Relaxed point defects in Bi2Sn2O7 (Fd-3m)

Each is one defect in a periodic cell, named by the atoms that it adds and removes. Nearby atoms may have rearranged, and its site needn't be the most stable one. Unless it was free, the lattice is the bulk crystal's, which may come from another functional.

One O vacancy (Bi16O55Sn16, charge -1, atomic moments summing to 0.7 μB), loosely relaxed in HSE06:
87
Lattice="0 10.6251 0 -10.6251 0 0 0 0 10.6251" pbc="T T T"
Sn -5.334 0.002 0.007
Sn -7.971 8.005 -0.001
Bi -2.587 8.111 0.299
Bi -7.906 2.734 0.386
O -1.374 4.065 0.785
O -6.761 9.439 0.802
O -6.079 1.458 1.235
O -9.182 4.545 1.213
O -3.92 9.806 1.231
O -0.843 6.686 1.279
O -1.845 1.342 1.371
O -3.871 3.474 1.406
O -3.94 6.65 1.386
O -7.13 6.706 1.358
O -9.302 8.786 1.384
O -6.717 3.916 1.862
O -1.459 9.185 1.886
Bi -2.664 5.031 2.5
Bi -8.306 10.488 2.527
Bi 0.001 2.149 2.649
Sn -7.962 5.345 2.634
Sn -5.289 2.685 2.655
Sn -0.04 7.952 2.676
Sn -2.698 10.618 2.665
Bi -5.364 7.78 2.865
O -9.392 6.553 3.445
O -4.083 1.248 3.464
O -1.293 0.786 3.936
O -4.475 4.058 3.916
O -6.57 6.151 3.899
O -6.556 1.872 4.047
O -1.307 3.878 3.978
O -8.757 4.078 4.045
O -9.823 9.322 3.955
O -3.515 9.328 4.018
O -1.258 7.122 4.085
O -6.649 9.255 4.093
O -9.321 1.369 4.479
O -4.077 6.752 4.506
Bi -10.494 5.364 5.008
Bi -5.326 0.209 5.072
Sn -7.952 2.668 5.296
Sn -5.31 5.314 5.319
Sn -2.652 7.974 5.305
Sn -0.007 10.621 5.344
Bi -2.523 2.79 5.535
Bi -7.9 8.139 5.568
O -6.703 4.069 6.143
O -1.393 9.373 6.161
O -3.905 4.493 6.541
O -9.202 9.819 6.549
O -7.112 1.347 6.631
O -0.814 1.423 6.566
O -6.157 6.689 6.605
O -3.943 1.237 6.676
O -9.226 3.469 6.705
O -9.365 6.566 6.657
O -1.867 6.716 6.731
O -3.924 8.784 6.727
O -1.411 3.911 7.148
O -6.742 9.202 7.183
Bi -8.046 5.057 7.842
Bi -2.797 10.373 7.856
Sn -7.955 0.034 7.951
Sn -0.009 2.675 7.975
Sn -2.686 5.305 7.962
Sn -5.324 7.961 7.968
Bi -0.125 7.681 8.056
Bi -5.316 2.472 8.162
O -9.374 1.26 8.736
O -4.089 6.545 8.793
O -6.562 0.856 9.201
O -9.799 4.057 9.215
O -1.266 6.121 9.208
O -4.497 9.357 9.227
O -6.552 4.025 9.26
O -3.493 3.993 9.307
O -1.221 1.828 9.386
O -6.561 7.164 9.397
O -1.219 9.325 9.413
O -8.792 9.413 9.358
O -4.027 1.39 9.779
O -9.361 6.755 9.775
Bi -10.487 0.104 10.333
Bi -5.306 5.515 10.395
Sn -2.629 2.649 10.601
Sn -10.597 5.326 10.618

One O vacancy (Bi16O55Sn16, charge -2), relaxed in HSE06:
87
Lattice="0 10.6251 0 -10.6251 0 0 0 0 10.6251" pbc="T T T"
Sn -5.355 0.027 0.019
Sn -7.973 7.994 0.002
Bi -2.621 8.138 0.322
Bi -8.041 2.845 0.399
O -1.389 4.087 0.758
O -6.755 9.421 0.777
O -6.116 1.459 1.242
O -9.125 4.736 1.156
O -1.84 1.3 1.331
O -0.875 6.692 1.273
O -3.933 9.824 1.251
O -3.874 3.458 1.392
O -3.921 6.691 1.405
O -7.106 6.758 1.4
O -9.321 8.752 1.388
O -6.745 3.942 1.879
O -1.481 9.178 1.924
Bi -10.41 2 2.461
Bi -2.651 5.007 2.5
Sn -5.32 2.692 2.631
Bi -8.345 10.419 2.565
Sn -2.692 0.015 2.689
Sn -7.948 5.39 2.66
Sn -0.066 7.928 2.68
Bi -5.359 7.801 2.876
O -4.098 1.268 3.452
O -9.406 6.559 3.466
O -4.501 4.078 3.878
O -6.579 6.182 3.945
O -1.315 3.916 3.983
O -8.755 4.094 4.047
O -9.842 9.299 3.964
O -3.544 9.323 4.02
O -1.449 0.77 4.108
O -6.555 1.888 4.053
O -1.284 7.111 4.08
O -6.627 9.236 4.156
O -9.282 1.329 4.499
O -4.087 6.755 4.527
Bi -10.51 5.32 5.003
Bi -5.326 0.226 5.065
Sn -7.961 2.666 5.293
Sn -5.297 5.299 5.322
Sn -2.659 7.98 5.306
Sn -0.018 10.614 5.344
Bi -2.415 2.652 5.46
Bi -7.895 8.12 5.594
O -6.724 4.078 6.13
O -1.377 9.34 6.193
O -7.102 1.349 6.622
O -0.781 1.434 6.573
O -3.953 4.467 6.57
O -6.178 6.665 6.634
O -9.205 9.821 6.557
O -3.907 1.197 6.668
O -9.226 3.48 6.704
O -9.368 6.583 6.671
O -1.883 6.701 6.716
O -3.932 8.773 6.744
O -1.395 3.91 7.123
O -6.749 9.183 7.207
Bi -7.994 5.081 7.819
Sn -7.944 0.043 7.947
Sn -2.696 5.274 7.928
Bi -2.817 10.358 7.894
Sn -0.002 2.7 7.985
Bi -0.142 7.685 8.024
Sn -5.327 7.947 7.986
Bi -5.283 2.474 8.134
O -9.374 1.264 8.718
O -4.08 6.536 8.8
O -6.429 4.116 9.128
O -6.529 0.843 9.165
O -1.273 6.11 9.17
O -4.5 9.344 9.248
O -9.796 4.037 9.264
O -3.485 3.978 9.304
O -1.225 1.824 9.361
O -6.567 7.138 9.401
O -8.781 9.436 9.371
O -1.189 9.351 9.434
O -4.011 1.372 9.77
O -9.384 6.793 9.751
Bi -10.471 0.113 10.322
Bi -5.277 5.489 10.383
Sn -2.618 2.634 10.602
Sn -10.62 5.363 10.598

One O vacancy (Bi16O55Sn16, charge -3, atomic moments summing to 0.8 μB), relaxed in HSE06:
87
Lattice="0 10.6251 0 -10.6251 0 0 0 0 10.6251" pbc="T T T"
Sn -5.356 0.029 0.024
Sn -7.988 8.012 0.007
Bi -2.633 8.13 0.318
Bi -8.007 2.829 0.382
O -1.41 4.1 0.734
O -6.753 9.427 0.787
O -9.101 4.746 1.132
O -1.956 1.226 1.245
O -6.098 1.45 1.271
O -0.871 6.687 1.278
O -3.967 9.787 1.273
O -3.876 3.463 1.403
O -3.954 6.648 1.432
O -7.099 6.754 1.385
O -9.31 8.747 1.411
O -6.709 3.964 1.873
O -1.474 9.184 1.91
Bi -10.219 2.023 2.237
Bi -2.639 5.004 2.495
Sn -5.31 2.7 2.649
Bi -8.287 10.412 2.6
Sn -2.692 0.018 2.681
Sn -7.94 5.39 2.654
Sn -0.063 7.932 2.68
Bi -5.337 7.809 2.896
O -4.083 1.279 3.473
O -9.41 6.548 3.456
O -4.493 4.088 3.892
O -6.577 6.182 3.948
O -1.286 3.908 3.953
O -9.852 9.306 3.957
O -3.536 9.313 4.012
O -1.473 0.754 4.135
O -6.537 1.896 4.073
O -8.729 4.108 4.068
O -1.287 7.119 4.079
O -6.598 9.211 4.209
O -4.089 6.763 4.549
O -9.207 1.248 4.598
Bi -10.499 5.299 4.995
Bi -5.32 0.242 5.1
Sn -7.963 2.653 5.308
Sn -5.305 5.3 5.331
Sn -2.651 7.991 5.314
Sn -0.001 10.614 5.344
Bi -2.372 2.582 5.392
Bi -7.894 8.117 5.621
O -6.726 4.071 6.145
O -1.361 9.336 6.204
O -3.928 1.251 6.644
O -0.78 1.439 6.567
O -3.997 4.49 6.611
O -6.186 6.679 6.636
O -9.221 9.79 6.599
O -7.085 1.353 6.654
O -9.234 3.489 6.7
O -9.382 6.574 6.668
O -1.896 6.714 6.73
O -3.932 8.786 6.749
O -1.398 3.921 7.114
O -6.742 9.194 7.218
Bi -8.028 5.091 7.831
Sn -2.702 5.271 7.934
Bi -2.831 10.371 7.93
Sn -7.956 0.043 7.972
Sn -0.014 2.715 7.976
Bi -0.17 7.714 8.023
Sn -5.323 7.95 7.99
Bi -5.292 2.508 8.118
O -9.383 1.288 8.723
O -4.079 6.548 8.819
O -6.547 0.853 9.191
O -9.796 4.058 9.242
O -6.466 4.126 9.151
O -1.28 6.112 9.175
O -1.254 1.836 9.336
O -3.502 3.971 9.3
O -4.502 9.351 9.251
O -6.57 7.158 9.408
O -1.35 9.277 9.38
O -8.776 9.44 9.383
O -4.029 1.369 9.748
O -9.385 6.797 9.753
Bi -10.547 0.175 10.338
Bi -5.315 5.515 10.412
Sn -2.646 2.634 10.6
Sn -10.618 5.366 10.595

One O vacancy (Bi16O55Sn16, charge -4), relaxed in HSE06:
87
Lattice="0 10.6251 0 -10.6251 0 0 0 0 10.6251" pbc="T T T"
Sn -5.311 0.009 0.011
Sn -2.626 2.623 0.02
Sn -0.004 5.237 0.04
Bi -2.749 8.198 0.14
Bi -7.992 2.889 0.303
O -6.545 9.166 0.731
O -1.305 3.923 0.859
O -9.488 8.59 1.146
O -5.971 1.454 1.21
O -4.01 3.529 1.274
O -9.19 4.567 1.319
O -3.956 6.756 1.343
O -3.944 9.794 1.285
O -0.877 6.521 1.394
O -7.197 6.752 1.447
O -1.945 1.354 1.453
O -1.443 9.203 1.848
O -6.677 3.985 1.916
Bi -8.537 0.633 2.055
Bi -5.636 8.002 2.515
Sn -5.285 2.681 2.644
Sn -0.028 7.944 2.631
Bi -0.208 2.325 2.675
Sn -7.956 5.354 2.723
Sn -2.687 10.563 2.705
Bi -2.554 5.517 2.781
O -4.098 1.216 3.453
O -9.362 6.605 3.525
O -6.708 9.411 3.848
O -1.436 7.174 3.916
O -1.312 0.768 3.953
O -4.437 3.932 4.024
O -6.569 6.186 3.951
O -6.526 1.937 4.126
O -8.763 4.09 4.111
O -9.919 9.172 4.094
O -3.547 9.345 4.078
O -1.431 4.243 4.228
O -3.913 6.572 4.531
O -9.472 1.509 4.693
Bi -5.34 0.141 5.002
Bi -8.138 8.272 5.247
Sn -0.016 0.022 5.334
Bi -10.319 5.2 5.292
Sn -5.301 5.299 5.278
Sn -2.686 7.967 5.335
Sn -7.975 2.658 5.366
Bi -2.686 2.916 5.49
O -6.697 4.071 6.142
O -1.396 9.362 6.13
O -9.198 9.811 6.515
O -3.977 1.281 6.577
O -3.901 4.461 6.582
O -9.099 6.666 6.566
O -0.876 1.252 6.733
O -7.135 1.374 6.708
O -9.349 3.519 6.679
O -1.787 6.692 6.709
O -6.017 6.521 6.755
O -3.911 8.755 6.752
O -6.684 9.198 7.131
O -1.408 3.885 7.181
Bi -2.523 10.515 7.775
Bi -7.627 5.391 7.871
Sn -7.943 10.575 7.93
Sn -0.004 2.621 8.036
Sn -2.649 5.323 7.958
Sn -5.294 7.985 8.008
Bi -5.37 2.323 8.079
Bi -0.087 7.637 8.097
O -9.339 1.191 8.719
O -4 6.576 8.851
O -6.3 4.093 9.123
O -1.404 9.054 9.077
O -6.543 0.745 9.188
O -1.217 6.057 9.214
O -1.338 1.791 9.334
O -6.685 7.101 9.253
O -8.766 9.301 9.305
O -9.835 3.832 9.438
O -3.406 4.068 9.383
O -4.455 9.246 9.377
O -4.022 1.379 9.756
O -9.346 6.599 9.77
Bi -4.991 5.19 10.517
Bi -10.306 10.568 10.477
Sn -7.997 7.911 10.596
